Relaxed structures from a DFT study of the aqueous cleavage of the Si-Ge bond of Si(OH)3-GeH3 (a cluster model of SiGe) by water; 3 further explicit waters

They can include metastable forms and fragments. Learned potentials proposed many of the starting structures.

The reactants' complex (1 Ge, 14 H, 7 O and 1 Si atoms, singlet), relaxed in B3LYP-D4 in a continuum of water:
23
pbc="F F F"
O -0.621 1.529 -0.307
Si 0.018 1.123 1.185
O 1.624 0.955 0.917
O -0.69 -0.25 1.735
Ge -0.348 2.84 2.789
O -1.366 -2.094 -2.066
O 0.268 0.081 -2.491
O -0.09 -2.462 0.299
O 2.131 -1.095 -0.763
H -1.585 1.624 -0.373
H 1.91 0.214 0.311
H -0.519 -1.1 1.246
H 0.243 2.456 4.161
H 0.307 4.159 2.334
H -1.858 3.096 2.973
H 1.504 -1.738 -0.365
H -0.81 -1.331 -2.355
H 0.346 0.596 -3.309
H -0.056 0.706 -1.801
H -0.608 -2.448 -0.548
H -1.216 -2.785 -2.729
H -0.211 -3.346 0.678
H 1.627 -0.728 -1.522

The products' complex (1 Ge, 14 H, 7 O and 1 Si atoms, singlet), relaxed in B3LYP-D4 in a continuum of water:
23
pbc="F F F"
O -0.925 0.64 -3.343
Si -0.286 0.122 -1.93
O 1.095 -0.693 -2.22
O -1.403 -0.767 -1.146
Ge -2.143 1.096 2.021
O -0.398 -2.206 0.898
O 2.146 1.136 0.862
O 0.139 1.469 -1.075
O 2.161 -1.485 0.163
H -1.367 -0.003 -3.918
H -0.711 0.576 2.226
H -1.095 -1.312 -0.371
H -2.62 1.805 3.301
H -2.165 2.098 0.852
H -3.081 -0.081 1.706
H 0.563 -2.037 0.752
H -0.61 -1.739 1.721
H 2.312 -0.568 0.512
H 2.932 1.646 0.614
H 1.472 1.356 0.181
H -0.573 1.987 -0.666
H 1.571 -1.066 -1.436
H 2.986 -1.975 0.296

An intermediate (1 Ge, 14 H, 7 O and 1 Si atoms, singlet), relaxed in B3LYP-D4 in a continuum of water:
23
pbc="F F F"
O -1.566 0.936 1.666
Si -0.603 1.262 0.339
O -1.546 2.618 -0.161
O -0.842 0.301 -1.029
Ge 1.498 2.392 0.553
O -1.027 -2.646 1.209
O 0.414 -0.358 1.071
O -0.358 -2.337 -1.451
O 2.161 -1.571 -0.6
H -2.294 1.568 1.762
H -1.154 3.178 -0.845
H -1.404 0.73 -1.692
H 2.725 1.514 0.213
H 1.573 3.643 -0.356
H 1.707 2.893 2.003
H -0.935 -2.734 0.232
H -1.977 -2.533 1.365
H 1.133 -0.71 0.479
H -0.17 -1.147 1.244
H -0.732 -2.673 -2.279
H -0.606 -1.379 -1.399
H 1.408 -1.969 -1.092
H 2.595 -0.98 -1.234

An intermediate (1 Ge, 14 H, 7 O and 1 Si atoms, singlet), relaxed in B3LYP-D4 in a continuum of water:
23
pbc="F F F"
O -3.518 -1.102 1.655
Si -2.171 -0.509 0.949
O -2.438 -0.305 -0.642
O -0.901 -1.582 1.037
Ge 0.839 2.381 0.545
O 0.918 -1.64 -0.859
O -0.229 0.245 -2.208
O 3.082 -0.623 -0.004
O -1.85 0.845 1.787
H -3.904 -1.921 1.31
H -1.694 -0.077 -1.246
H -0.536 -1.793 1.911
H 1.324 3.901 0.623
H 2.319 1.791 0.781
H 0.968 2.319 -1.061
H 0.258 -1.682 -0.096
H 0.184 1.081 -1.896
H 0.535 -0.941 -1.492
H -0.238 0.284 -3.177
H 1.806 -1.253 -0.488
H 3.436 -1.072 0.782
H -1.045 1.367 1.489
H 2.854 0.285 0.299
